Relaxed structures: GaPb on amorphous ZrO2

The learned potential PET-MAD made the oxide and the electrode by melting and quenching. DFT then relaxed the atoms toward forces of 0.1 eV/Å.

A periodic stack of oxide and electrode (Ga25O84Pb24Zr42), relaxed in r2SCAN:
175
Lattice="10.5 0 0 0 10.5 0 0 0 27.5204" pbc="T T T"
Zr 6.354 8.072 0.068
Zr 3.732 10.09 0.436
Zr 7.617 1.47 0.451
Zr 3.304 2.975 0.626
O 10.357 5.002 0.56
O 6.996 10.041 0.786
O 5.551 6.183 0.865
Zr 9.389 6.564 1.134
O 6.686 3.29 1.177
O 1.414 2.306 1.306
O 1.828 9.772 1.302
O 9.27 2.466 1.427
O 4.659 8.514 1.351
O 2.157 7.04 1.723
O 9.821 10.401 1.726
O 4.259 1.146 1.808
O 7.669 7.801 1.817
O 3.687 4.396 2.017
Zr 4.022 6.732 2.224
O 8.319 5.243 2.461
Zr 8.047 9.616 2.543
O 7.342 1.238 2.644
Zr 0.373 1.536 2.781
Zr 7.787 3.295 2.959
O 10.009 7.356 3.02
Zr 1.361 8.441 2.95
Zr 5.349 0.918 3.595
O 3.262 8.301 3.703
O 6.289 9.635 3.743
O 9.648 2.762 3.898
O 5.739 2.99 3.9
O 0.946 10.373 3.89
O 2.093 2.535 3.977
Zr 3.583 4.019 4.01
O 4.855 5.888 4.016
Zr 8.593 6.247 4.23
O 2.244 5.459 4.298
O 8.838 9.752 4.47
O 7.8 4.293 4.822
O 3.798 0.424 4.87
O 7.266 7.346 5.22
O 1.09 8.132 5.266
O 9.986 5.616 5.486
O 6.484 1.046 5.598
Zr 3.228 9.004 5.616
Zr 7.098 9.622 5.701
Zr 2.381 1.742 5.847
O 4.013 3.051 5.805
Zr 9.822 3.424 5.824
Zr 5.347 6.629 5.806
Zr 0.001 9.941 5.776
O 0.212 1.51 5.976
Zr 6.299 3.161 6.039
Zr 1.49 5.993 5.987
O 5.245 8.742 6.189
O 3.339 6.967 6.336
O 1.227 3.972 6.424
O 1.977 10.278 6.574
O 5.796 4.979 6.71
O 8.236 3.041 7
O 8.799 9.582 6.953
Ga 8.856 9.203 8.868
Ga 8.169 3.338 8.988
Pb 7.712 6.34 8.956
Pb 2.745 2.033 9.117
Ga 5.683 2.485 9.095
Ga 0.389 7.505 9.072
Pb 3.752 9.426 9.505
Pb 1.771 5.049 9.612
Ga 6.565 8.933 9.909
Ga 8.095 0.926 9.987
Ga 10.445 2.702 10.086
Pb 0.661 10.353 10.223
Pb 4.555 6.397 10.256
Ga 5.55 0.735 11.034
Ga 6.526 4.362 10.993
Ga 4.109 3.235 11.263
Pb 9.511 5.45 11.27
Ga 1.726 7.731 11.359
Pb 7.617 8.701 12.568
Pb 3.635 9.775 12.817
Pb 9.201 0.92 13.119
Pb 2.335 5.492 13.128
Ga 0.83 9.633 13.388
Ga 6.174 0.764 13.604
Pb 2.579 2.195 13.72
Pb 7.216 3.927 13.798
Pb 9.927 7.034 14.066
Pb 10.275 3.715 14.336
Ga 5.43 8.15 14.381
Pb 4.748 5.383 15.03
Ga 5.131 2.359 15.327
Pb 2.315 8.175 15.478
Ga 7.407 6.727 15.569
Ga 5.86 10.124 15.959
Pb 8.899 9.834 16.358
Pb 2.287 3.349 17.194
Ga 1.792 0.466 17.307
Pb 0.087 5.69 17.279
Pb 9.821 2.241 17.441
Ga 6.953 2.253 17.452
Ga 7.807 4.711 17.548
Ga 4.445 1.4 17.732
Ga 2.955 6.165 17.821
Ga 5.543 6.139 17.852
Pb 4.221 8.964 18.142
Pb 0.666 8.642 18.279
Pb 7.962 7.591 18.539
Ga 6.838 10.332 18.473
Ga 4.923 3.756 18.772
O 0.38 3.161 20.572
O 1.873 6.088 20.718
O 4.9 3.636 20.767
O 7.958 1.944 21.104
O 9.295 6.153 21.127
O 7.359 8.338 21.134
O 3.466 9.107 21.085
Zr 0.31 4.969 21.384
Zr 7.37 10.272 21.356
O 9.572 10.353 21.44
O 5.606 0.887 21.634
O 2.855 1.888 21.68
Zr 9.82 1.979 21.762
Zr 2.941 7.343 21.843
Zr 6.444 3.056 21.956
Zr 3.765 0.237 22.229
Zr 3.321 3.725 22.241
O 4.093 5.799 22.427
Zr 7.925 6.825 22.391
O 6.994 4.898 22.591
O 9.496 3.681 22.739
O 1.598 4.638 22.973
O 1.351 7.887 23.002
Zr 0.028 9.556 23.071
O 1.861 0.037 23.4
O 4.938 3.446 23.394
O 6.175 7.391 23.372
O 9.077 8.225 23.428
O 6.971 10.069 23.463
O 9.681 0.941 23.732
O 3.788 8.45 23.769
O 7.23 2.323 23.938
Zr 5.227 5.849 24.19
O 4.407 0.621 24.253
O 8.593 5.991 24.348
O 2.811 2.908 24.496
Zr 8.442 4.012 24.548
Zr 5.606 8.969 24.642
Zr 8.064 0.538 24.907
O 3.208 6.119 24.991
Zr 2.12 7.942 24.968
Zr 2.346 1.031 25.122
Zr 1.671 4.717 25.086
Zr 5.17 2.438 25.23
O 6.409 4.476 25.245
O 0.105 9.202 25.191
O 10.377 3.79 25.289
O 0.67 6.559 25.384
Zr 9.2 7.571 25.483
O 7.604 8.94 25.729
O 5.592 7.106 25.798
O 6.554 1.33 26.186
O 2.353 9.53 26.311
O 0.911 1.317 26.437
O 5.062 9.447 26.544
O 8.305 3.428 26.636
O 9.049 0.64 26.725
O 3.704 1.389 26.716
O 4.766 3.7 26.848
O 1.995 3.9 26.915
O 7.967 6.441 27.073
Zr 10.426 3.195 27.323
Zr 6.554 4.752 27.312
Zr 0.305 10.013 27.312
O 10.017 8.12 27.457

A periodic stack of oxide and electrode (Ga25O84Pb24Zr42), relaxed in r2SCAN:
175
Lattice="10.5 0 0 0 10.5 0 0 0 27.3318" pbc="T T T"
O 4.18 3.088 0.02
Zr 6.936 6.25 0.143
O 9.203 4.353 0.204
Zr 4.207 8.412 0.193
O 5.044 10.244 0.196
Zr 2.027 5.554 0.279
O 0.953 0.73 0.363
Zr 8.077 2.584 0.4
Zr 2.281 2.276 0.719
O 8.7 0.665 0.933
O 6.211 1.782 0.911
O 5.061 6.499 0.886
O 7.08 8.446 0.915
O 6.787 4.35 1.106
O 2.571 7.395 1.17
O 8.483 6.499 1.51
O 2.631 4.157 1.726
Zr 5.068 3.597 1.817
O 0.607 5.941 1.782
O 9.766 8.997 1.811
O 3.634 1.26 1.959
Zr 10.261 0.611 2.236
Zr 5.475 0.267 2.26
O 9.095 2.781 2.341
Zr 9.423 4.894 2.298
O 4.535 8.86 2.274
O 1.253 1.973 2.617
Zr 1.043 7.828 2.607
Zr 8.039 8.095 2.832
Zr 4.542 6.951 3.043
O 1.391 9.815 3.057
O 5.682 2.311 3.247
O 6.57 6.747 3.211
O 7.161 10.055 3.233
O 4.439 4.883 3.313
Zr 2.59 0.877 3.784
O 2.483 6.891 3.843
O 9.913 7.315 3.812
O 0.237 4.218 3.924
Zr 2.266 4.462 3.993
O 8.119 4.67 4.029
O 9.518 0.802 4.134
O 4.461 0.139 4.319
O 3.195 2.747 4.47
Zr 9.109 2.846 4.539
O 7.827 8.254 4.907
O 4.869 7.106 5.066
Zr 5.301 2.783 5.211
Zr 6.901 6.01 5.155
Zr 7.729 10.384 5.219
O 7.353 1.968 5.301
O 2.119 0.366 5.762
O 2.635 5.087 5.833
O 5.896 4.501 5.915
Zr 9.631 7.675 5.868
Zr 2.953 7.035 5.978
O 1.069 7.675 6.147
O 10.212 2.376 6.194
O 8.462 6.197 6.411
O 9.434 9.761 6.36
Zr 4.374 10.271 6.35
O 6.309 9.996 6.502
Zr 0.388 0.652 6.693
O 4.637 1.74 6.753
O 3.589 8.616 7.112
Pb 5.292 5.936 8.662
Pb 2.539 2.392 8.809
Pb 8.787 3.449 8.842
Pb 5.608 2.892 9.315
Ga 1.03 4.777 9.425
Pb 0.168 7.728 9.536
Ga 10.422 0.745 9.556
Ga 7.587 7.323 9.736
Pb 2.797 9.536 9.874
Pb 6.092 10.308 10.022
Ga 2.804 6.503 10.455
Ga 5.129 7.8 11.014
Ga 10.463 2.92 11.11
Ga 9.36 5.575 11.054
Pb 8.983 9.59 11.422
Ga 1.917 1.248 11.52
Ga 2.931 3.913 11.486
Pb 6.296 5.144 11.614
Pb 7.655 2.168 11.932
Ga 4.538 1.854 12.204
Ga 4.779 9.59 13.184
Pb 0.898 7.317 13.273
Ga 9.809 4.743 13.463
Ga 0.586 2.259 13.554
Pb 4.085 6.787 13.879
Ga 2.086 4.436 14.047
Pb 7.343 7.793 14.025
Pb 1.999 10.154 14.035
Ga 9.434 10.241 14.265
Pb 5.195 3.759 14.573
Pb 6.583 0.461 14.959
Ga 8.946 2.363 15.088
Ga 8.056 4.921 15.272
Ga 2.192 2.216 15.754
Ga 9.619 7.966 15.846
Ga 0.374 5.264 16.004
Pb 3.825 10.01 16.884
Ga 4.758 7.18 16.953
Pb 3.115 4.754 17.285
Pb 1.724 7.684 17.291
Pb 0.033 10.434 17.256
Ga 10.384 3.051 17.415
Ga 6.54 5.205 17.397
Pb 7.165 8.586 17.448
Pb 5.285 2.301 17.589
Ga 7.87 0.835 17.665
Pb 9.196 6.19 18.218
Ga 8.042 3.301 18.431
Pb 2.198 1.914 18.679
O 8 2.788 20.363
O 5.569 6.945 20.625
O 5.297 3.247 20.68
O 7.391 10.335 20.748
O 3.151 5.007 20.762
Zr 6.391 1.625 21.076
O 8.121 8.043 21.199
Zr 5.023 5.113 21.324
O 1.345 7.099 21.342
Zr 6.074 8.627 21.459
O 0.499 3.188 21.618
O 9.713 5.389 21.556
O 4.967 0.1 21.724
Zr 1.44 5.12 21.71
O 0.613 10.195 21.67
Zr 8.959 3.489 21.949
Zr 9.063 9.81 21.915
O 7.216 4.889 22.391
O 9.262 1.434 22.465
Zr 1.742 8.587 22.498
Zr 8.447 6.579 22.577
O 3.766 8.074 22.701
Zr 0.932 1.497 22.883
O 6.61 2.083 22.97
O 2.809 2.436 22.965
O 9.874 8.198 23.13
O 6.567 7.711 23.223
Zr 4.168 0.975 23.374
O 4.839 5.245 23.399
O 2.235 5.219 23.523
O 7.798 10.011 23.475
O 2.394 10.478 23.632
O 8.566 3.408 24.058
Zr 6.426 3.971 24.285
O 9.359 5.814 24.309
Zr 3.733 6.787 24.299
O 1.723 7.695 24.324
O 0.78 3.099 24.353
O 10.455 0.513 24.471
Zr 8.444 1.318 24.526
O 4.65 2.786 24.647
O 5.219 0.042 24.804
Zr 2.716 3.643 24.866
Zr 6.635 8.939 24.881
Zr 10.321 7.434 25.084
Zr 10 4.144 25.613
O 6.776 5.238 25.72
O 5.088 7.748 25.665
O 6.89 2.443 25.79
O 3.243 5.503 25.898
O 8.09 7.788 25.896
Zr 1.474 10.434 25.868
O 7.652 10.432 25.944
O 2.873 1.471 26.004
O 9.377 2.235 26.183
O 0.482 5.999 26.307
Zr 5.151 1.496 26.422
O 10.437 9.012 26.35
O 2.75 9.055 26.381
O 1.461 3.686 26.698
Zr 8.665 9.335 27.316

A periodic stack of oxide and electrode (Ga25O84Pb24Zr42), relaxed in r2SCAN:
175
Lattice="10.5 0 0 0 10.5 0 0 0 27.247" pbc="T T T"
O 4.713 2.038 0.047
Zr 7.172 5.145 0.339
Zr 9.11 8.409 0.282
Zr 3.927 6.889 0.384
Zr 10.048 3.515 0.61
O 5.067 8.597 0.559
O 2.765 10.47 0.593
O 8.703 1.769 0.759
O 1.314 2.206 0.856
O 2.161 7.72 1.003
O 0.997 4.732 1.087
O 7.643 7.174 1.073
O 0.181 9.915 1.135
Zr 6.603 1.788 1.155
O 5.415 5.841 1.277
O 10.128 7.327 1.632
O 3.417 3.535 1.827
O 6.49 3.727 1.782
O 8.155 9.592 1.833
O 5.469 0.332 1.888
O 8.705 4.793 1.878
Zr 2.105 9.382 2.193
Zr 6.237 8.947 2.254
Zr 1.308 6.197 2.364
Zr 9.536 0.636 2.532
O 3.435 6.359 2.622
O 10.046 2.702 2.734
Zr 4.74 4.652 2.823
Zr 1.822 2.592 2.985
Zr 8.605 6.725 2.998
O 7.622 1.534 3.115
O 3.948 9.085 3.228
O 1.13 0.46 3.264
Zr 8.005 3.549 3.465
O 6.598 7.422 3.542
O 3.506 1.764 3.751
O 1.975 4.458 3.789
O 10.4 5.984 3.78
O 1.551 8.019 3.781
O 5.924 3.493 4.076
O 6.431 9.932 4.226
O 7.953 5.317 4.485
Zr 4.386 0.234 4.572
O 9.438 0.327 4.563
Zr 3.6 7.25 4.613
O 8.932 7.972 4.588
O 4.497 5.401 4.778
O 1.084 2.421 5.139
Zr 7.538 0.884 5.27
O 8.276 2.884 5.438
Zr 0.241 7.293 5.4
Zr 0.878 0.393 5.456
Zr 6.973 8.174 5.546
O 2.763 10.288 5.578
O 4.947 8.189 5.728
O 5.549 1.487 5.81
Zr 1.542 4.336 5.763
O 2.129 6.452 5.789
Zr 5.013 3.581 5.904
O 10.282 5.36 6.336
O 0.415 9.047 6.389
Zr 8.241 4.818 6.468
O 7.588 9.83 6.547
O 3.165 3.731 6.676
O 7.762 6.798 6.903
O 6.349 4.347 7.046
Ga 0.089 1.264 8.354
Ga 0.787 9.104 8.398
Ga 2.553 0.476 8.794
Pb 8.055 2.524 8.828
Ga 8.231 6.985 8.896
Pb 8.342 9.837 8.923
Pb 5.402 0.551 9.123
Ga 9.606 4.883 9.354
Pb 1.787 3.393 9.529
Pb 1.399 6.575 9.588
Pb 4.271 8.072 9.605
Pb 6.08 5.305 10.057
Ga 0.522 0.48 10.769
Ga 6.241 2.422 11.316
Ga 8.738 3.209 11.579
Pb 3.156 10.254 11.727
Pb 10.124 8.298 12.039
Pb 6.657 9.587 12.028
Pb 3.82 3.884 12.117
Ga 10.215 5.321 12.105
Ga 9.089 0.654 12.518
Pb 4.67 7.024 12.636
Pb 0.939 2.613 12.73
Pb 7.667 6.262 13.219
Ga 1.919 6.045 13.324
Ga 2.07 8.564 13.757
Ga 4.963 10.465 14.169
Pb 6.56 2.518 14.297
Ga 9.274 4.195 14.7
Ga 10.233 9.788 14.683
Pb 3.049 1.949 15.024
Ga 9.513 1.726 15.145
Pb 4.627 4.954 15.177
Ga 8.501 8.049 15.419
Ga 7.62 0.016 16.003
Ga 5.477 8.897 16.163
Ga 2.793 8.981 16.192
Pb 1.466 6.17 16.584
Ga 9.149 5.868 16.696
Ga 2.734 3.621 17.432
Ga 5.185 2.895 17.629
Ga 6.849 5.045 17.57
Pb 0.007 9.227 17.599
Pb 0.428 2.053 17.725
Pb 4.472 6.637 17.857
Pb 3.197 0.589 18.051
Pb 7.932 2.372 18.067
Ga 6.13 0.273 18.241
Pb 7.421 8.028 18.274
O 0.817 4.046 20.566
O 4.478 8.855 20.573
O 2.202 6.959 20.698
O 0.224 9.317 20.701
O 8.076 4.845 20.761
O 3.275 2.047 20.898
O 4.333 5.126 20.965
Zr 2.726 3.869 21.116
O 6.099 7.03 21.148
Zr 3.645 0.108 21.185
O 7.972 10.266 21.435
O 8.876 2.196 21.571
Zr 9.684 4.151 21.638
Zr 3.949 7.09 21.635
Zr 6.398 8.99 21.616
Zr 6.418 5.151 21.756
Zr 9.974 0.199 21.927
Zr 0.816 7.738 21.885
O 5.484 0.381 22.002
O 2.499 9.551 22.406
Zr 7.174 1.528 22.49
O 6.113 3.301 22.491
O 10.172 6.151 22.572
O 0.794 1.515 22.766
O 2.389 4.006 23.077
O 7.482 8.235 23.208
O 4.918 8.336 23.15
O 10.365 9.075 23.19
O 2.415 7.08 23.322
O 4.863 5.699 23.462
O 9.704 3.744 23.679
O 7.383 5.498 23.711
O 8.616 0.512 23.84
Zr 1.022 2.829 24.195
Zr 3.048 8.953 24.316
O 6.788 2.01 24.429
Zr 6.143 7.236 24.522
Zr 8.852 9.012 24.506
Zr 6.064 3.923 24.667
Zr 3.106 5.487 24.653
Zr 9.77 5.597 24.711
O 4.159 3.713 25.137
O 1.107 4.896 25.089
O 4.373 10.177 25.096
O 1.568 9.633 25.444
O 3.935 7.352 25.502
O 2.183 1.94 25.647
O 9.809 7.484 25.581
Zr 8.214 1.464 25.789
O 7.353 8.264 25.787
O 10.189 2.253 25.943
O 6.098 5.675 25.942
O 9.372 10.158 26.215
O 7.099 3.265 26.513
O 9.09 4.918 26.517
Zr 0.936 0.5 26.691
O 6.738 0.473 26.78
O 3.142 5.234 26.768
Zr 4.674 10.487 26.979
Zr 3.115 3.172 27.058
